Relaxed surfaces of Tl3PmCl6 (P21/c)

Miller indices refer to the conventional cell with roughly a = 7.5 Å, b = 8.2 Å, c = 13.0 Å, beta = 122.6°. A slab's termination, or an adsorbate's site, needn't be the most stable one. Unless it was free, the lattice is the bulk crystal's, which may come from another functional.

A (11-3) slab (36 Cl, 6 Pm and 18 Tl atoms), relaxed in r2SCAN+rVV10 with the first 22 atoms held:
60
Lattice="10.9864 0 0 0.8721 15.6985 0 0 0 27.8479" pbc="T T F"
Cl 1.78 5.51 11.864
Cl 5.372 14.235 12.353
Cl 1.318 1.769 12.535
Cl 5.788 6.934 12.846
Cl 9.272 4.112 12.867
Cl 11.201 9.568 12.952
Tl 8.895 7.373 13.485
Tl 2.971 7.84 13.709
Cl 3.743 10.899 13.685
Pm 0.787 4.046 13.924
Tl 6.28 4.046 13.924
Pm 1.223 11.895 13.924
Tl 6.716 11.895 13.924
Tl 9.589 0.252 14.139
Cl 9.69 12.892 14.163
Tl 3.665 0.719 14.362
Cl 2.231 14.223 14.896
Cl 6.772 1.158 15.002
Cl 3.288 3.98 14.981
Cl 11.242 6.324 15.313
Cl 8.06 9.556 15.495
Cl 10.78 2.582 15.984
Cl 5.715 9.525 8.229
Cl 5.856 1.824 8.373
Cl 6.972 13.286 9.016
Cl 3.794 15.601 9.304
Cl 5.127 5.438 9.369
Tl 3.126 3.17 9.718
Tl 7.477 3.737 10.11
Cl 8.469 6.805 10.132
Pm 5.962 7.868 10.249
Tl 4.572 11.659 10.216
Pm 6.352 15.597 10.209
Tl 0.173 0.002 10.357
Tl 0.515 7.865 10.395
Cl 3.381 8.722 10.805
Tl 9.161 12.405 10.955
Cl 8.896 15.556 11.216
Cl 1.359 12.908 11.389
Cl 7.113 10.054 11.496
Cl 5.01 2.189 11.77
Cl 7.55 5.904 16.078
Cl 6.319 13.736 16.352
Cl 1.086 10.882 16.459
Cl 4.537 8.235 16.632
Tl 4.271 11.386 16.893
Cl 10.051 15.068 17.043
Tl 1.059 0.227 17.453
Tl 1.4 8.09 17.491
Pm 6.598 0.225 17.599
Pm 7.08 8.193 17.639
Tl 8.86 12.131 17.632
Cl 4.091 1.287 17.716
Tl 5.083 4.355 17.738
Tl 9.434 4.922 18.13
Cl 7.433 2.654 18.479
Cl 9.638 8.19 18.544
Cl 6.46 10.505 18.832
Cl 6.704 6.268 19.475
Cl 7.717 14.266 19.619

A (21-2) slab (48 Cl, 8 Pm and 24 Tl atoms), relaxed in r2SCAN+rVV10 with the first 40 atoms held:
80
Lattice="10.5398 0 0 0.7313 18.0873 0 0 0 31.4646" pbc="T T F"
Tl 0.731 2.829 12.908
Pm 6.001 2.829 12.908
Tl 8.896 11.06 12.91
Tl 3.838 12.686 12.906
Cl 3.507 7.099 13.747
Cl 1.819 15.377 13.869
Tl 3.992 17.662 13.961
Cl 3.591 2.754 14.157
Cl 5.79 15.004 14.31
Cl 6.723 4.934 14.472
Cl 10.694 5.511 14.504
Pm 1.097 8.058 14.55
Tl 6.367 8.058 14.55
Cl 2.039 10.606 14.597
Cl 6.011 11.182 14.629
Cl 6.944 1.113 14.79
Cl 9.142 13.363 14.944
Tl 9.473 16.542 15.139
Cl 0.375 0.74 15.231
Cl 9.227 9.018 15.354
Tl 8.896 3.431 16.195
Tl 3.838 5.057 16.191
Tl 1.463 13.287 16.193
Pm 6.732 13.287 16.193
Cl 4.238 17.557 17.032
Cl 1.819 7.748 17.154
Tl 3.992 10.033 17.246
Cl 4.323 13.212 17.442
Cl 5.79 7.375 17.595
Pm 1.097 0.429 17.835
Tl 6.367 0.429 17.835
Cl 7.454 15.393 17.757
Cl 0.886 15.969 17.789
Cl 2.039 2.976 17.882
Cl 6.011 3.553 17.914
Cl 7.675 11.571 18.076
Cl 9.142 5.734 18.229
Tl 9.473 8.913 18.424
Cl 1.106 11.198 18.516
Cl 9.227 1.389 18.639
Cl 5.737 12.398 7.879
Cl 4.719 8.569 8.148
Cl 10.508 15.888 8.817
Tl 8.441 13.349 8.902
Cl 8.625 10.346 9.154
Tl 1.14 10.284 9.599
Pm 5.942 10.403 9.586
Tl 8.443 0.318 10.049
Cl 3.484 14.658 10.422
Tl 3.758 7.121 10.675
Cl 5.617 4.723 11.029
Cl 3.686 10.313 11.157
Cl 10.873 12.821 11.17
Pm 1.085 15.483 11.214
Cl 0.844 0.07 11.345
Cl 6.658 12.514 11.35
Tl 6.218 15.599 11.29
Cl 5.387 0.692 11.389
Cl 6.617 8.429 11.468
Cl 8.52 2.829 11.848
Tl 8.441 6.034 11.918
Cl 0.341 8.371 11.925
Cl 9.11 16.197 12.15
Pm 6.763 5.722 19.548
Tl 9.928 13.726 19.468
Tl 4.255 15.518 19.489
Tl 1.245 5.666 19.559
Cl 4.155 9.908 20.182
Cl 2.147 0.051 20.291
Tl 4.325 2.611 20.303
Cl 4.136 5.647 20.355
Cl 2.214 13.671 20.853
Cl 7.3 7.938 21.004
Tl 6.855 10.939 21.043
Cl 1.147 8.342 21.182
Pm 1.814 11.012 21.203
Cl 7.039 3.818 21.348
Cl 9.775 11.563 21.722
Tl 3.971 7.972 22.495
Cl 3.138 10.723 23.471

A (10-3) slab (36 Cl, 6 Pm and 18 Tl atoms), relaxed in r2SCAN+rVV10 with the first 36 atoms held:
60
Lattice="8.3063 0 0 0 18.6746 0 0 0 30.7024" pbc="T T F"
Tl 0.747 0.969 12.199
Tl 0 5.95 12.323
Pm 0 15.288 12.323
Cl 2.321 16.698 12.276
Tl 7.559 10.932 12.447
Cl 5.985 13.877 12.37
Cl 3.59 2.282 12.869
Cl 6.991 17.49 13.229
Cl 2.838 6.723 13.437
Cl 7.743 3.256 13.796
Tl 3.406 13.281 14.218
Pm 4.153 8.925 14.342
Cl 1.832 10.336 14.295
Tl 4.153 18.263 14.342
Cl 6.474 7.515 14.389
Tl 4.901 4.57 14.466
Cl 0.563 14.595 14.888
Cl 5.468 11.128 15.247
Cl 1.315 0.361 15.455
Cl 4.717 15.568 15.815
Tl 0.747 6.919 16.236
Cl 2.321 3.974 16.313
Cl 5.985 1.153 16.408
Pm 0 2.563 16.361
Tl 0 11.901 16.361
Tl 7.559 16.882 16.485
Cl 3.59 8.233 16.906
Cl 6.991 4.765 17.266
Cl 2.838 12.673 17.474
Cl 7.743 9.206 17.833
Tl 3.406 0.557 18.255
Cl 1.832 16.286 18.332
Tl 4.153 5.538 18.379
Cl 6.474 13.465 18.426
Pm 4.153 14.876 18.379
Tl 4.901 10.52 18.503
Cl 4.413 4.462 8.149
Tl 0.086 0.23 8.341
Cl 2.816 0.628 9.479
Cl 7.893 16.402 9.813
Pm 4.112 2.924 10.248
Tl 3.52 6.821 10.242
Cl 6.34 1.285 10.263
Cl 1.692 4.152 10.511
Tl 4.971 17.094 10.694
Cl 5.486 5.011 11.456
Cl 1.262 13.049 11.563
Cl 4.748 9.47 11.768
Cl 0.594 2.019 18.934
Cl 5.415 17.114 19.14
Cl 1.333 6.478 19.247
Tl 0.817 13.07 20.009
Cl 5.846 7.337 20.192
Cl 2.187 10.203 20.439
Tl 7.673 4.667 20.461
Pm 8.265 8.564 20.454
Cl 3.74 13.762 20.889
Cl 6.969 10.861 21.223
Tl 4.239 11.259 22.362
Cl 0.259 7.027 22.554
